Relaxed structures: Fm-3m TiN(100) on F-43m BeS(100)

5 cells of TiN(100) on 4 of BeS(100), with [031] along [01-1]; the film is strained by +2.8% and +2.8% in the plane and −0.9% along its normal. The learned potential PET-MAD placed the film on the substrate, for up to three pairs of terminations. DFT then relaxed up to 6 Å on each side of the interface, with the rest of the substrate held and the rest of the film rigid, and the same atoms of each slab alone.

The interface (32 Be, 30 N, 32 S and 30 Ti atoms), relaxed in r2SCAN+rVV10:
124
Lattice="0 6.8798 0 -6.8798 0 0 0 0 44.8" pbc="T T F"
Be 0 0.002 7.269
Be -3.439 3.442 7.269
S -3.439 1.583 7.435
S -0.003 1.859 7.434
S 0 5.022 7.435
S -3.442 5.299 7.434
Be -5.161 1.719 8.686
Be -1.719 1.717 8.687
Be -5.159 5.156 8.687
Be -1.721 5.159 8.686
S -5.154 3.439 9.911
S -1.726 3.438 9.911
S -5.165 6.878 9.911
S -1.714 6.878 9.911
Be -3.439 0 11.12
Be 0 0 11.129
Be -3.44 3.44 11.129
Be 0 3.44 11.12
S -3.44 1.72 12.324
S 0 1.72 12.324
S -3.44 5.16 12.324
S 0 5.16 12.324
Be -5.16 1.72 13.54
Be -1.72 1.72 13.54
Be -5.16 5.16 13.54
Be -1.72 5.16 13.54
S -5.16 0 14.756
S -1.72 0 14.756
S -5.16 3.44 14.756
S -1.72 3.44 14.756
Be -3.44 0 15.972
Be 0 0 15.972
Be -3.44 3.44 15.972
Be 0 3.44 15.972
S -3.44 1.72 17.189
S 0 1.72 17.189
S -3.44 5.16 17.189
S 0 5.16 17.189
Be -5.16 1.72 18.405
Be -1.72 1.72 18.405
Be -5.16 5.16 18.405
Be -1.72 5.16 18.405
S -5.16 0 19.621
S -1.72 0 19.621
S -5.16 3.44 19.621
S -1.72 3.44 19.621
Be -6.875 0.017 20.836
Be -3.432 0.007 20.832
Be -3.445 3.434 20.829
Be -0.008 3.42 20.845
S -6.865 5.165 22.008
S -3.411 5.159 22.025
S -3.458 1.723 22.061
S -0.026 1.709 22.122
Be -5.14 5.058 23.2
Be -5.161 1.602 23.319
Be -1.785 1.793 23.347
Be -1.677 5.276 23.25
S -1.951 0.09 24.535
S -4.881 3.337 24.467
S -1.512 3.673 24.538
S -5.353 6.646 24.521
Be -3.605 6.015 25.34
Be -6.546 3.922 25.385
N -3.569 5.489 26.916
N -6.415 4.086 27.005
N -4.99 1.357 27.122
N -2.247 2.664 27.146
Ti -4.309 3.264 27.107
Ti -1.611 4.626 27.133
Ti -5.717 6.335 27.121
Ti -2.755 0.714 27.193
N -0.786 6.874 27.191
Ti -0.205 1.985 27.257
N -4.303 3.394 29.139
Ti -3.607 5.45 29.14
N -2.897 0.641 29.18
Ti -4.95 1.319 29.208
N -0.158 2.025 29.193
Ti -2.256 2.739 29.23
Ti -6.337 4.125 29.153
N -1.542 4.76 29.153
N -5.656 6.164 29.153
Ti -0.85 6.779 29.229
Ti -4.283 3.405 31.243
Ti -1.543 4.764 31.249
Ti -5.656 6.129 31.244
Ti -2.913 0.634 31.258
N -4.975 1.33 31.292
Ti -0.151 2.031 31.27
N -2.22 2.706 31.301
N -6.346 4.085 31.269
N -3.602 5.458 31.259
N -0.844 6.833 31.298
N -2.907 0.642 33.344
N -0.155 2.018 33.344
N -4.283 3.394 33.344
N -1.531 4.77 33.344
N -5.659 6.146 33.344
Ti -4.974 1.33 33.368
Ti -2.222 2.706 33.368
Ti -6.35 4.082 33.368
Ti -3.598 5.458 33.368
Ti -0.846 6.834 33.368
Ti -2.908 0.64 35.433
Ti -0.156 2.016 35.433
Ti -4.284 3.392 35.433
Ti -1.532 4.768 35.433
Ti -5.66 6.144 35.433
N -4.971 1.329 35.453
N -2.219 2.705 35.453
N -6.347 4.081 35.453
N -3.595 5.457 35.453
N -0.844 6.833 35.453
Ti -4.971 1.328 37.407
Ti -2.219 2.704 37.407
Ti -6.346 4.08 37.407
Ti -3.595 5.456 37.407
Ti -0.843 6.832 37.407
N -2.905 0.643 37.562
N -0.153 2.018 37.562
N -4.281 3.394 37.562
N -1.529 4.77 37.562
N -5.657 6.146 37.562

The strained slab of Fm-3m TiN(100) alone (30 N and 30 Ti atoms), relaxed in r2SCAN+rVV10:
60
Lattice="0 6.8798 0 -6.8798 0 0 0 0 24" pbc="T T F"
N -4.969 1.335 6.754
N -2.217 2.71 6.753
N -6.344 4.086 6.754
N -3.592 5.463 6.754
N -0.841 6.839 6.753
Ti -2.904 0.646 6.904
Ti -0.153 2.022 6.904
Ti -4.281 3.397 6.904
Ti -1.53 4.774 6.904
Ti -5.657 6.15 6.904
N -2.905 0.647 8.854
Ti -4.969 1.335 8.894
N -0.153 2.022 8.854
Ti -2.216 2.711 8.894
N -4.281 3.398 8.854
Ti -6.345 4.087 8.894
N -1.529 4.774 8.855
Ti -3.593 5.463 8.894
N -5.657 6.15 8.855
Ti -0.841 6.838 8.894
Ti -2.905 0.647 10.943
Ti -0.153 2.023 10.943
Ti -4.281 3.399 10.943
Ti -1.529 4.775 10.943
Ti -5.657 6.151 10.943
N -4.968 1.335 10.98
N -2.216 2.711 10.98
N -6.345 4.087 10.979
N -3.593 5.463 10.979
N -0.841 6.839 10.979
N -2.903 0.647 13.034
N -0.151 2.023 13.034
N -4.279 3.399 13.034
N -1.527 4.775 13.034
N -5.655 6.151 13.034
Ti -4.97 1.335 13.058
Ti -2.218 2.711 13.058
Ti -6.346 4.087 13.058
Ti -3.594 5.463 13.058
Ti -0.842 6.839 13.058
Ti -2.905 0.645 15.122
N -4.968 1.334 15.142
Ti -0.153 2.021 15.122
N -2.216 2.71 15.142
Ti -4.281 3.397 15.122
N -6.344 4.086 15.142
Ti -1.529 4.773 15.122
N -3.592 5.462 15.142
Ti -5.657 6.149 15.122
N -0.84 6.838 15.142
Ti -4.967 1.333 17.096
Ti -2.215 2.709 17.096
Ti -6.343 4.085 17.096
Ti -3.591 5.461 17.096
Ti -0.839 6.837 17.096
N -2.901 0.648 17.252
N -0.149 2.024 17.252
N -4.277 3.4 17.252
N -1.525 4.776 17.252
N -5.653 6.151 17.252

The interface (32 Be, 30 N, 32 S and 30 Ti atoms), relaxed in r2SCAN+rVV10:
124
Lattice="0 6.8798 0 -6.8798 0 0 0 0 46.08" pbc="T T F"
S -3.443 1.724 6.659
S -0.003 5.164 6.659
Be -4.734 1.718 8.083
Be -2.154 1.718 8.084
Be -5.594 5.158 8.084
Be -1.294 5.158 8.083
S -5.16 3.438 9.176
S -1.725 3.438 9.177
S -5.164 6.878 9.177
S -1.72 6.878 9.176
Be -0.003 0.022 10.403
Be -0.002 3.415 10.398
Be -3.442 3.462 10.403
Be -3.442 6.855 10.398
S -3.44 1.717 11.595
S 0 1.721 11.618
S -3.44 5.16 11.618
S 0 5.157 11.595
Be -5.16 1.72 12.815
Be -1.72 1.72 12.815
Be -5.16 5.16 12.815
Be -1.72 5.16 12.815
S -5.16 0 14.031
S -1.72 0 14.031
S -5.16 3.44 14.031
S -1.72 3.44 14.031
Be -3.44 0 15.248
Be 0 0 15.248
Be -3.44 3.44 15.248
Be 0 3.44 15.248
S -3.44 1.72 16.464
S 0 1.72 16.464
S -3.44 5.16 16.464
S 0 5.16 16.464
Be -5.16 1.72 17.68
Be -1.72 1.72 17.68
Be -5.16 5.16 17.68
Be -1.72 5.16 17.68
S -5.16 0 18.896
S -1.72 0 18.896
S -5.16 3.44 18.896
S -1.72 3.44 18.896
Be -3.44 0 20.112
Be 0 0 20.112
Be -3.44 3.44 20.112
Be 0 3.44 20.112
S -3.431 1.725 21.323
S -0.009 1.728 21.341
S -3.43 5.151 21.341
S -0.008 5.154 21.323
Be -5.142 1.735 22.526
Be -5.176 5.144 22.526
Be -1.738 1.731 22.573
Be -1.701 5.147 22.573
S -5.159 6.879 23.706
S -1.719 -0.001 23.788
S -5.159 3.44 23.782
S -1.719 3.439 23.852
Be -6.841 0.371 24.819
Be -3.476 6.507 24.821
Be -6.847 2.966 24.888
Be -3.471 3.91 24.889
S -6.749 1.614 26.306
S -3.564 5.263 26.307
N -3.75 0.694 28.913
N -5.142 3.437 28.927
N -6.533 6.18 28.913
Ti -5.83 1.39 28.975
N -1.047 2.082 28.991
N -2.356 4.792 28.989
Ti -4.454 5.484 28.974
Ti -1.701 6.877 29.043
Ti -3.067 2.743 29.057
Ti -0.336 4.131 29.057
Ti -3.797 0.68 31.024
N -5.831 1.376 30.986
Ti -0.999 2.044 31.047
N -3.074 2.744 31.009
Ti -5.141 3.437 31.032
N -0.329 4.13 31.009
Ti -2.405 4.829 31.046
N -4.452 5.498 30.986
Ti -6.485 6.193 31.024
N -1.702 6.876 31.002
N -3.764 0.686 33.125
Ti -5.824 1.363 33.091
N -1.015 2.061 33.135
Ti -3.095 2.757 33.103
N -5.141 3.436 33.129
Ti -0.307 4.116 33.103
N -2.388 4.812 33.135
Ti -4.459 5.51 33.091
N -6.519 6.187 33.125
Ti -1.701 6.876 33.095
Ti -3.767 0.684 35.21
N -5.827 1.373 35.186
Ti -1.015 2.06 35.21
N -3.075 2.749 35.186
Ti -5.143 3.436 35.21
N -0.324 4.125 35.186
Ti -2.391 4.812 35.21
N -4.451 5.5 35.186
Ti -6.519 6.188 35.21
N -1.699 6.876 35.186
N -3.764 0.683 37.295
Ti -5.829 1.371 37.275
N -1.012 2.059 37.295
Ti -3.077 2.747 37.275
N -5.14 3.435 37.295
Ti -0.325 4.123 37.275
N -2.388 4.811 37.295
Ti -4.453 5.498 37.275
N -6.516 6.187 37.295
Ti -1.701 6.874 37.275
Ti -3.763 0.682 39.249
Ti -1.012 2.058 39.249
Ti -5.139 3.434 39.249
Ti -2.388 4.81 39.249
Ti -6.515 6.186 39.249
N -5.826 1.373 39.404
N -3.074 2.749 39.404
N -0.322 4.125 39.404
N -4.45 5.501 39.404
N -1.698 6.877 39.404
